Relaxed structures from a DFT study of an O vacancy near the interface of amorphous HfO2 on amorphous InGa3Zn2O8

They can include metastable forms and reference structures, such as a clean host or a free molecule. Learned potentials proposed many of the starting structures, and made any amorphous part.

A periodic cell (Ga30Hf40In10O159Zn20, charge +1, net moment 1 μB), relaxed in r2SCAN:
259
Lattice="11 0 0 0 11 0 0 0 25.96" pbc="T T T"
O 6.317 8.385 0.016
Ga 0.881 4.837 0.208
O 0.638 1.315 0.357
Ga 1.832 9.342 0.55
O 4.523 5.734 0.741
O 4.287 10.981 0.658
O 0.602 7.997 0.789
O 3.473 8.454 0.917
Zn 4.774 1.882 0.988
O 10.284 5.82 0.953
In 9.732 2.435 1.08
O 7.706 9.956 1.346
Zn 7.285 0.853 1.725
O 1.847 5.494 1.698
O 7.2 5.872 1.712
Zn 7.105 7.97 1.799
In 9.796 9.828 1.838
O 1.039 10.349 1.927
Ga 1.408 1.289 2.112
O 6.227 2.617 2.141
Zn 5.731 4.576 2.093
Ga 4.512 9.768 2.094
O 3.164 2.018 2.175
Ga 0.52 6.77 2.275
O 9.083 7.788 2.326
O 0.597 3.026 2.369
O 9.349 0.868 2.474
O 8.902 3.716 2.549
Ga 8.916 5.598 2.527
In 3.475 6.763 2.472
Zn 2.657 3.832 2.704
O 5.243 8.073 2.862
O 5.777 0.055 2.985
O 1.712 7.856 3.169
O 4.26 4.899 3.384
O 3.352 10.16 3.477
Zn 7.564 2.861 3.624
O 10.606 5.787 3.564
Zn 4.062 1.006 3.699
Ga 1.512 9.665 3.734
Ga 0.192 4.062 3.877
O 10.323 9.654 4.001
O 1.19 0.755 4.054
O 8.189 6.061 4.278
In 10.104 0.813 4.506
In 9.086 7.952 4.483
Ga 6.766 10.647 4.462
O 1.922 4.251 4.57
Ga 5.469 7.882 4.709
O 7.124 8.882 4.68
O 8.037 0.975 4.935
O 3.477 6.892 4.878
O 10.257 2.974 5.03
O 6.616 3.57 5.088
Ga 3.484 5.044 5.171
O 3.713 1.956 5.273
Ga 7.232 5.198 5.539
O 1.64 9.339 5.604
O 5.909 6.438 5.718
O 5.901 0.221 5.983
In 1.928 1.228 6.011
Ga 2.766 8.026 6.118
Zn 5.087 2.901 6.163
O 4.587 8.688 6.338
O 9.755 7.913 6.452
O 10.837 0.356 6.564
Zn 0.012 9.353 6.663
Ga 7.482 1.092 6.763
Ga 10.494 3.401 6.795
O 4.107 4.533 6.851
Ga 4.757 10.373 7.11
O 1.114 2.673 7.295
O 10.568 5.146 7.305
O 7.958 5.208 7.266
O 3.058 0.024 7.411
Zn 5.673 7.245 7.407
O 6.35 2.327 7.548
O 9.15 2.322 7.585
Ga 9.163 6.613 7.606
O 2.067 7.432 7.715
O 8.354 10.774 7.808
O 7.417 7.655 8.248
Ga 9.97 0.643 8.255
Zn 0.964 5.884 8.29
In 7.744 3.6 8.635
O 5.799 10.4 8.614
O 0.389 9.872 8.658
Ga 4.236 4.67 8.783
O 4.6 6.652 8.904
Ga 7.475 9.436 8.863
Ga 2.211 10.343 8.906
Zn 1.809 2.668 9.001
Zn 5.492 1.5 9.145
O 3.822 2.861 9.13
O 10.234 6.917 9.193
Ga 2.884 7.398 9.442
O 6.078 4.61 9.63
O 2.43 5.473 9.608
O 3.49 9.184 9.576
O 1.957 0.78 9.979
O 7.194 2.041 10.02
Ga 10.738 8.715 9.999
O 9.933 1.083 10.115
O 8.973 9.344 10.119
In 6.408 6.673 10.152
O 8.878 4.165 10.442
O 6.467 8.86 10.517
O 1.359 7.878 10.577
Ga 9.597 5.881 10.656
Ga 4.889 9.886 10.687
O 4.894 0.707 10.801
O 1.234 3.165 10.757
Ga 8.282 0.991 11.034
Zn 0.537 0.479 11.22
In 3.354 2.011 11.158
O 8.211 6.879 11.195
Zn 7.06 3.542 11.441
Ga 1.944 4.831 11.443
O 0.03 5.326 11.63
O 3.659 4.015 11.703
Ga 8.014 8.812 11.7
In 10.302 3.145 11.897
O 5.271 6.605 11.909
O 0.095 9.639 11.854
O 7.84 10.692 12.239
O 4.52 9.343 12.401
O 8.058 2.205 12.52
Ga 5.022 4.929 12.478
Ga 1.15 8.075 12.471
O 2.128 6.353 12.761
O 2.801 0.991 12.881
O 10.968 1.366 12.892
Zn 5.739 8.049 13.192
O 1.327 3.779 13.301
O 10.611 7.425 13.37
O 7.64 8.265 13.403
Zn 10.267 10.418 13.434
Zn 3.41 10.251 13.576
O 9.681 4.177 13.652
Hf 0.213 5.512 13.803
O 2.147 8.614 14.031
Hf 7.388 0.84 14.086
Hf 1.683 2.051 14.113
O 4.32 5.189 14.208
Hf 3.175 6.884 14.62
Zn 9.013 7.548 14.553
O 5.643 1.884 14.82
O 8.831 10.669 14.76
O 6.932 4.571 15.014
O 4.95 7.835 14.954
O 0.319 10.537 15.073
O 6.137 10.461 15.227
O 8.519 2.095 15.305
O 1.631 5.701 15.284
Hf 5.116 3.745 15.35
O 3.058 10.797 15.412
O 3.096 2.872 15.485
Hf 8.755 4.125 15.502
O 9.987 5.872 15.511
O 0.626 1.941 15.819
Hf 9.953 0.805 16.091
Hf 1.539 9.399 16.13
O 8.008 7.77 16.206
Hf 4.725 0.522 16.286
Hf 6.211 8.705 16.369
O 2.71 7.658 16.547
O 10.938 8.048 16.728
O 10.964 4.031 16.986
Hf 0.579 6.101 16.99
Hf 1.832 2.97 17.198
O 5.324 4.077 17.255
O 8.317 4.41 17.482
O 4.778 9.771 17.493
O 5.476 7.205 17.631
O 10.018 10.383 17.553
O 6.038 1.197 17.692
Hf 9.12 8.495 17.813
O 3.51 1.792 17.861
O 9.513 1.85 17.864
O 2.135 10.058 17.879
O 2.143 4.856 17.965
O 7.386 9.62 17.967
Hf 6.78 5.649 18.07
Hf 3.626 8.088 18.4
O 1.043 1.723 18.619
Hf 9.98 3.679 18.78
O 10.69 5.789 18.835
O 8.161 6.895 18.803
Hf 5.255 2.772 18.894
O 1.666 7.553 19.028
Hf 6.562 0.004 19.329
Hf 2.687 0.461 19.331
Hf 10.16 0.49 19.254
O 6.085 4.714 19.617
O 10.118 8.404 19.591
O 3.824 6.416 19.654
O 6.959 2.099 19.857
Hf 1.78 5.649 19.884
O 4.671 0.923 19.997
O 3.425 9.432 20.024
O 8.748 4.541 20.114
O 0.681 3.933 20.224
O 0.816 10.74 20.185
O 8.458 10.818 20.157
O 9.85 2.137 20.46
O 4.142 3.419 20.462
Hf 9.464 6.465 20.457
Hf 0.915 8.75 20.555
O 6.217 9.773 20.974
O 2.36 1.605 21.128
Hf 4.701 5.31 21.243
Hf 7.636 3.302 21.337
O 0.4 6.758 21.278
O 8.115 7.677 21.383
Hf 0.568 2.37 21.501
O 2.629 5.558 21.732
Hf 4.409 9.043 21.853
Hf 8.171 9.623 21.861
Hf 4.194 2.005 22.044
O 5.317 7.177 22.006
O 10.316 9.468 21.97
O 6.61 4.887 22.079
O 2.324 8.412 22.101
O 9.118 5.589 22.395
O 6.217 2.149 22.511
O 4.224 10.953 22.517
O 4.218 3.974 22.932
O 8.69 2.811 22.988
Hf 7.253 6.657 22.956
O 0.474 3.509 23.116
Hf 1.65 6.747 23.082
O 0.44 0.953 23.211
O 7.253 8.695 23.53
O 8.719 10.758 23.526
Hf 10.72 10.165 23.779
Hf 9.639 4.398 23.922
O 3.173 1.7 24.022
O 0.349 8.191 23.962
O 4.301 8.912 24.011
Hf 7.102 2.187 24.417
O 3.132 6.361 24.395
O 0.336 5.782 24.52
O 5.821 5.969 24.491
Hf 1.268 2.187 24.649
Hf 3.932 10.845 24.557
O 6.075 0.294 24.676
O 8.553 6.46 24.681
Hf 4.15 4.485 24.826
O 1.918 10.268 24.937
O 8.046 3.882 25.14
Hf 7.522 9.97 25.175
O 5.423 2.99 25.407
Hf 10.22 7.353 25.402
Hf 4.661 7.461 25.368
O 10.693 3.486 25.527
O 2.342 3.817 25.485
O 9.637 9.399 25.538
Zn 7.221 5.468 25.821
O 8.205 1.234 25.888

A periodic cell (Ga30Hf40In10O159Zn20, charge +2), relaxed in r2SCAN:
259
Lattice="11 0 0 0 11 0 0 0 25.96" pbc="T T T"
O 6.29 8.415 0.025
Ga 0.866 4.862 0.191
O 0.597 1.305 0.327
Ga 1.823 9.333 0.515
O 4.273 10.973 0.647
O 4.517 5.745 0.73
O 0.598 7.991 0.79
Zn 4.761 1.88 0.944
O 10.27 5.829 0.943
O 3.457 8.446 0.917
In 9.731 2.421 1.064
O 7.707 9.951 1.349
Zn 7.281 0.848 1.724
O 1.832 5.492 1.688
O 7.174 5.854 1.712
Zn 7.089 7.96 1.791
In 9.787 9.816 1.836
O 1.018 10.333 1.886
Ga 1.395 1.265 2.071
O 3.144 2.007 2.122
O 6.21 2.593 2.126
Zn 5.707 4.558 2.075
Ga 4.499 9.738 2.071
O 0.584 3.004 2.34
Ga 0.516 6.761 2.272
O 9.058 7.769 2.312
O 9.323 0.861 2.484
O 8.938 3.72 2.543
Ga 8.902 5.608 2.498
In 3.471 6.734 2.467
Zn 2.605 3.808 2.666
O 5.78 0.012 2.945
O 5.231 8.036 2.873
O 1.712 7.832 3.186
O 4.229 4.837 3.355
O 3.336 10.169 3.435
Zn 4.102 1.011 3.612
Zn 7.56 2.894 3.566
O 10.586 5.788 3.558
Ga 1.506 9.65 3.681
Ga 0.122 4.032 3.832
O 1.151 0.72 3.99
O 10.343 9.6 3.992
O 8.168 6.025 4.268
Ga 6.761 10.554 4.402
In 10.075 0.769 4.502
O 1.86 4.224 4.536
In 9.116 7.886 4.476
Ga 5.52 7.771 4.703
O 7.144 8.803 4.671
O 3.487 6.807 4.866
O 8.025 0.835 4.989
O 10.217 2.926 5.014
O 6.629 3.538 5.047
Ga 3.447 4.949 5.132
O 3.732 1.926 5.199
Ga 7.285 5.131 5.566
O 1.712 9.377 5.574
O 5.93 6.349 5.757
O 5.813 0.099 5.905
In 1.985 1.059 5.891
Ga 2.8 8.005 6.043
Zn 5.137 2.817 6.091
O 4.61 8.594 6.33
O 10.862 0.269 6.517
O 9.801 7.834 6.45
Zn 0.056 9.269 6.595
Ga 10.675 3.36 6.723
Ga 7.342 0.821 6.763
O 4.084 4.414 6.808
O 1.304 2.594 7.136
Ga 4.748 10.259 7.112
O 10.662 5.116 7.191
O 8.057 5.079 7.266
O 3.096 0.01 7.435
Zn 5.718 7.19 7.43
O 6.409 2.224 7.478
Ga 9.195 6.532 7.611
O 2.102 7.509 7.683
O 8.402 10.628 7.731
O 9.526 2.385 7.864
Zn 1.03 5.946 8.075
Ga 10.012 0.445 8.199
O 7.465 7.551 8.254
O 5.878 10.333 8.546
O 0.43 9.811 8.644
Zn 2.211 2.362 8.725
In 7.691 3.5 8.699
Ga 4.324 4.635 8.669
O 4.608 6.637 8.914
Ga 7.515 9.324 8.864
Ga 2.245 10.267 8.905
Zn 5.633 1.364 9.177
O 4.014 2.798 9.227
O 10.314 6.827 9.191
O 6.072 4.6 9.41
O 2.446 5.424 9.42
Ga 2.924 7.379 9.409
Zn 10.399 2.814 9.59
O 3.559 9.154 9.567
O 7.447 1.678 9.745
O 2.118 0.703 10.008
Ga 10.801 8.652 10.012
O 10.038 0.894 10.085
O 9.014 9.22 10.084
In 6.418 6.509 10.204
O 1.119 3.038 10.255
O 9.118 4.051 10.337
O 6.492 8.771 10.535
O 1.44 7.804 10.601
Ga 9.683 5.795 10.662
Ga 4.916 9.788 10.754
O 5.063 0.614 10.889
Ga 1.694 4.611 10.935
Ga 8.317 0.883 11.063
In 3.521 1.932 11.197
O 8.256 6.751 11.168
Zn 0.665 0.453 11.253
O 0.14 5.258 11.679
Ga 8.069 8.682 11.678
O 3.256 3.978 11.755
O 0.143 9.603 11.825
O 5.241 6.486 11.914
O 8.149 10.537 12.303
O 4.48 9.245 12.443
O 8.044 2.042 12.546
In 9.879 3.075 12.492
Ga 3.917 5.472 12.522
Ga 1.185 8.119 12.509
O 2.74 0.942 12.813
O 10.888 1.29 12.843
O 2.305 6.45 12.891
Zn 5.744 7.933 13.203
O 10.667 7.372 13.341
O 7.639 8.14 13.373
Zn 10.052 10.444 13.35
O 0.934 3.534 13.592
Zn 3.449 10.246 13.624
O 9.377 4.588 13.714
Hf 0.266 5.481 13.863
O 2.072 8.72 14.129
Hf 7.356 0.946 14.166
Hf 1.59 1.737 14.261
O 4.242 5.347 14.333
Zn 8.992 7.471 14.55
Hf 3.135 7.093 14.835
O 5.701 2.073 14.863
O 0.308 10.763 14.915
O 8.729 10.752 14.921
O 4.937 7.964 14.978
O 5.996 10.588 15.184
O 8.569 2.28 15.259
O 2.932 0.008 15.363
Hf 5.038 3.88 15.403
O 1.621 5.772 15.358
O 3.095 2.838 15.49
O 6.863 4.915 15.612
O 9.995 5.972 15.597
Hf 8.746 4.283 15.715
O 0.634 1.919 16.028
Hf 9.891 0.905 16.15
O 7.962 7.889 16.184
Hf 1.353 9.563 16.198
Hf 4.635 0.68 16.309
Hf 6.183 8.863 16.382
O 2.611 7.857 16.634
O 10.89 8.132 16.718
O 10.91 4.096 16.986
Hf 0.547 6.184 17.053
Hf 1.835 3.055 17.241
O 5.034 4.152 17.308
O 4.727 9.924 17.484
O 10.149 10.432 17.525
O 5.428 7.349 17.622
O 6.002 1.314 17.678
O 8.347 4.413 17.672
Hf 9.063 8.559 17.809
O 3.46 1.851 17.905
O 9.447 1.877 17.912
Hf 6.719 5.708 17.898
O 7.391 9.76 17.943
O 2.076 10.221 17.881
O 2.092 4.949 18.001
Hf 3.597 8.203 18.452
O 1 1.889 18.725
O 8.129 6.925 18.73
Hf 5.231 2.868 18.918
Hf 10.015 3.707 18.855
O 10.672 5.839 18.872
O 1.625 7.649 19.056
Hf 6.535 0.113 19.342
Hf 10.138 0.524 19.283
Hf 2.668 0.549 19.378
O 6.064 4.815 19.518
O 10.065 8.473 19.586
O 3.799 6.527 19.664
O 6.951 2.166 19.862
Hf 1.75 5.737 19.925
O 4.666 1.008 20.013
O 3.422 9.539 20.029
O 8.794 4.569 20.2
O 0.797 10.811 20.218
O 8.436 10.877 20.165
O 0.676 4.023 20.303
O 9.842 2.169 20.488
O 4.13 3.495 20.48
Hf 9.413 6.515 20.46
Hf 0.85 8.813 20.596
O 6.196 9.841 20.961
O 2.37 1.659 21.166
Hf 4.707 5.387 21.211
O 0.358 6.819 21.295
Hf 7.639 3.337 21.354
O 8.062 7.728 21.362
Hf 0.568 2.409 21.51
O 2.634 5.637 21.744
Hf 4.395 9.096 21.861
Hf 8.133 9.668 21.865
O 6.602 4.94 22.031
O 5.304 7.234 22.013
O 10.279 9.508 21.977
Hf 4.198 2.069 22.07
O 2.304 8.47 22.091
O 9.094 5.675 22.435
O 4.23 0.003 22.523
O 6.22 2.189 22.526
O 4.22 4.031 22.928
O 8.693 2.846 22.996
Hf 7.238 6.699 22.965
O 0.465 3.539 23.129
Hf 1.639 6.802 23.094
O 0.431 0.982 23.206
O 7.234 8.733 23.532
O 8.695 10.798 23.534
Hf 10.697 10.206 23.794
Hf 9.632 4.434 23.926
O 3.17 1.742 24.035
O 0.331 8.234 23.966
O 4.285 8.943 24.007
Hf 7.105 2.209 24.424
O 3.104 6.394 24.412
O 0.317 5.817 24.512
O 5.804 5.996 24.477
Hf 1.253 2.216 24.644
Hf 3.918 10.876 24.555
O 6.066 0.326 24.691
O 8.515 6.513 24.714
Hf 4.133 4.51 24.825
O 1.909 10.286 24.922
O 8.041 3.908 25.143
Hf 7.507 9.995 25.185
O 5.419 3.022 25.403
Hf 10.2 7.378 25.405
Hf 4.646 7.483 25.358
O 10.682 3.506 25.524
O 2.326 3.841 25.481
O 9.628 9.427 25.542
Zn 7.191 5.484 25.814
O 8.202 1.246 25.895

A periodic cell (Ga30Hf40In10O159Zn20), relaxed in r2SCAN:
259
Lattice="11 0 0 0 11 0 0 0 25.96" pbc="T T T"
O 6.313 8.383 0.007
Ga 0.884 4.835 0.194
O 0.643 1.316 0.369
Ga 1.829 9.344 0.556
O 4.527 5.735 0.735
O 4.298 10.982 0.657
O 0.572 8.024 0.805
O 10.288 5.822 0.943
O 3.471 8.455 0.912
Zn 4.78 1.882 0.992
In 9.739 2.438 1.089
O 7.71 9.957 1.325
Zn 7.294 0.851 1.721
O 1.847 5.5 1.68
O 7.192 5.865 1.707
Zn 7.097 7.969 1.793
In 9.798 9.817 1.832
O 1.044 10.355 1.934
Ga 1.409 1.289 2.125
O 6.234 2.618 2.139
Zn 5.727 4.573 2.092
Ga 4.517 9.773 2.096
O 3.165 2.021 2.174
Ga 0.519 6.766 2.269
O 9.059 7.781 2.331
O 0.589 3.027 2.371
O 9.346 0.864 2.472
Ga 8.903 5.608 2.534
In 3.477 6.769 2.466
O 8.901 3.721 2.554
Zn 2.642 3.836 2.69
O 5.243 8.079 2.862
O 5.78 0.06 2.985
O 1.715 7.856 3.156
O 4.247 4.904 3.37
O 3.349 10.168 3.471
Zn 7.562 2.864 3.636
O 10.598 5.792 3.557
Zn 4.057 1.01 3.711
Ga 1.511 9.665 3.734
Ga 0.167 4.062 3.88
O 10.315 9.651 3.985
O 1.183 0.766 4.058
O 8.175 6.061 4.282
In 10.094 0.806 4.51
O 1.903 4.258 4.547
In 9.071 7.956 4.491
Ga 6.755 10.662 4.476
Ga 5.46 7.889 4.718
O 7.114 8.896 4.684
O 8.027 0.993 4.936
O 3.474 6.903 4.874
O 10.238 2.975 5.037
O 6.597 3.578 5.088
Ga 3.46 5.053 5.149
O 3.697 1.985 5.266
Ga 7.227 5.199 5.559
O 1.629 9.334 5.591
O 5.907 6.449 5.729
O 5.881 0.253 5.979
In 1.907 1.278 6.017
Ga 2.76 8.032 6.125
Zn 5.074 2.915 6.181
O 4.573 8.712 6.325
O 9.75 7.922 6.451
O 10.822 0.354 6.553
Zn 0.021 9.345 6.679
Ga 7.473 1.126 6.774
Ga 10.436 3.423 6.81
O 4.059 4.542 6.817
Ga 4.738 10.396 7.108
O 1.054 2.679 7.315
O 7.99 5.182 7.256
O 10.567 5.174 7.279
O 3.033 0.048 7.393
Zn 5.665 7.257 7.419
O 6.33 2.335 7.573
O 9.102 2.33 7.597
Ga 9.138 6.628 7.611
O 2.011 7.469 7.706
O 8.332 10.78 7.795
Ga 9.953 0.642 8.239
O 7.421 7.663 8.218
Zn 0.932 5.9 8.304
O 5.785 10.406 8.602
In 7.697 3.627 8.716
Ga 4.198 4.716 8.733
O 0.364 9.891 8.663
Ga 7.452 9.433 8.846
O 4.526 6.732 8.874
Ga 2.182 10.398 8.903
Zn 1.755 2.727 9.025
O 3.767 2.91 9.119
Zn 5.469 1.553 9.164
O 10.205 6.926 9.205
O 6 4.708 9.402
Ga 2.841 7.436 9.435
O 2.388 5.498 9.6
O 3.437 9.227 9.565
O 1.925 0.833 9.974
Ga 10.708 8.729 10.006
O 9.904 1.068 10.088
O 7.127 2.113 10.128
O 8.94 9.366 10.124
In 6.329 6.653 10.171
O 8.851 4.18 10.482
O 6.418 8.847 10.479
O 1.329 7.885 10.585
Ga 9.552 5.89 10.677
Ga 4.858 9.899 10.658
O 4.827 0.716 10.756
O 1.16 3.206 10.78
Ga 8.267 0.994 11.009
Zn 0.506 0.52 11.203
In 3.345 2.07 11.154
O 8.159 6.903 11.178
Ga 1.92 4.867 11.444
Zn 7.058 3.511 11.739
O 10.986 5.37 11.676
Ga 7.94 8.834 11.679
O 3.592 4.047 11.752
O 0.091 9.656 11.844
O 5.144 6.563 11.879
In 10.271 3.17 11.983
O 7.705 10.716 12.202
Ga 5.153 4.808 12.421
O 4.492 9.347 12.367
O 8.272 2.154 12.533
Ga 1.141 8.089 12.478
O 2.083 6.364 12.778
O 2.854 1.028 12.891
O 0.027 1.356 12.919
Zn 5.67 7.986 13.125
O 1.249 3.794 13.347
O 10.597 7.47 13.416
O 7.567 8.284 13.378
Zn 10.333 10.433 13.441
Zn 3.423 10.262 13.564
O 9.604 4.251 13.721
Hf 0.182 5.544 13.836
O 2.159 8.614 14.031
Hf 7.428 0.841 14.071
Hf 1.718 2.074 14.106
O 4.388 5.204 14.201
Zn 8.979 7.615 14.496
Hf 3.193 6.848 14.586
O 8.863 10.67 14.725
O 5.726 1.94 14.829
O 4.935 7.864 14.925
O 0.33 10.498 15.1
O 6.165 10.488 15.216
O 8.565 2.114 15.314
O 1.643 5.693 15.288
Hf 5.156 3.787 15.354
O 3.091 10.79 15.408
O 3.154 2.874 15.482
O 6.979 4.796 15.571
O 10.017 5.891 15.595
Hf 8.861 4.132 15.662
O 0.685 1.898 15.825
Hf 9.984 0.79 16.088
O 8.026 7.813 16.149
Hf 1.58 9.37 16.115
Hf 4.752 0.55 16.263
Hf 6.208 8.706 16.328
O 2.736 7.619 16.543
O 10.985 8.041 16.758
O 10.976 3.997 16.968
Hf 0.627 6.104 17.011
Hf 1.878 2.943 17.192
O 5.167 4.037 17.286
O 4.801 9.777 17.477
O 9.999 10.35 17.535
O 5.501 7.188 17.587
O 6.07 1.188 17.681
O 8.421 4.285 17.654
O 3.527 1.738 17.845
Hf 9.118 8.45 17.788
O 9.572 1.807 17.869
Hf 6.794 5.552 17.881
O 2.16 10.021 17.876
O 2.158 4.816 17.977
O 7.39 9.576 17.969
Hf 3.665 8.061 18.376
O 1.079 1.715 18.628
O 8.191 6.795 18.716
Hf 10.062 3.621 18.825
Hf 5.275 2.743 18.893
O 10.745 5.735 18.86
O 1.695 7.518 19.022
Hf 10.18 0.43 19.242
Hf 2.715 0.425 19.317
Hf 6.572 10.969 19.304
O 6.159 4.666 19.534
O 3.861 6.383 19.621
O 10.123 8.365 19.575
O 6.984 2.052 19.857
Hf 1.806 5.615 19.889
O 4.688 0.901 19.988
O 3.469 9.4 20.01
O 8.47 10.782 20.136
O 8.871 4.478 20.219
O 0.844 10.698 20.173
O 0.755 3.892 20.271
Hf 9.461 6.44 20.437
O 9.906 2.067 20.459
O 4.169 3.407 20.459
Hf 0.924 8.709 20.534
O 6.225 9.763 20.967
O 2.391 1.557 21.129
Hf 4.741 5.305 21.192
Hf 7.63 3.282 21.308
O 0.409 6.73 21.276
O 8.098 7.661 21.341
Hf 0.601 2.315 21.508
O 2.676 5.572 21.727
Hf 4.425 9.033 21.844
Hf 8.175 9.603 21.839
Hf 4.21 1.992 22.043
O 6.63 4.889 22.039
O 5.322 7.168 21.994
O 10.319 9.442 21.956
O 2.329 8.407 22.087
O 9.13 5.648 22.442
O 6.226 2.136 22.515
O 4.248 10.942 22.521
O 4.237 3.964 22.92
O 8.702 2.804 22.958
Hf 7.261 6.657 22.952
O 0.487 3.475 23.119
Hf 1.664 6.742 23.069
O 0.458 0.928 23.22
O 7.241 8.693 23.505
O 8.723 10.744 23.508
Hf 10.72 10.145 23.765
Hf 9.663 4.371 23.888
O 3.184 1.691 24.02
O 0.373 8.186 23.963
O 4.297 8.9 24.009
Hf 7.111 2.189 24.41
O 3.13 6.35 24.398
O 0.339 5.773 24.505
O 5.819 5.96 24.477
Hf 3.943 10.833 24.556
O 6.088 0.29 24.679
Hf 1.28 2.171 24.659
O 8.522 6.527 24.712
Hf 4.158 4.477 24.806
O 1.929 10.271 24.945
O 8.05 3.903 25.094
Hf 7.527 9.957 25.158
O 5.434 2.989 25.404
Hf 10.225 7.342 25.391
Hf 4.66 7.45 25.366
O 10.694 3.482 25.526
O 2.348 3.809 25.478
O 9.639 9.397 25.52
Zn 7.228 5.474 25.814
O 8.218 1.254 25.884
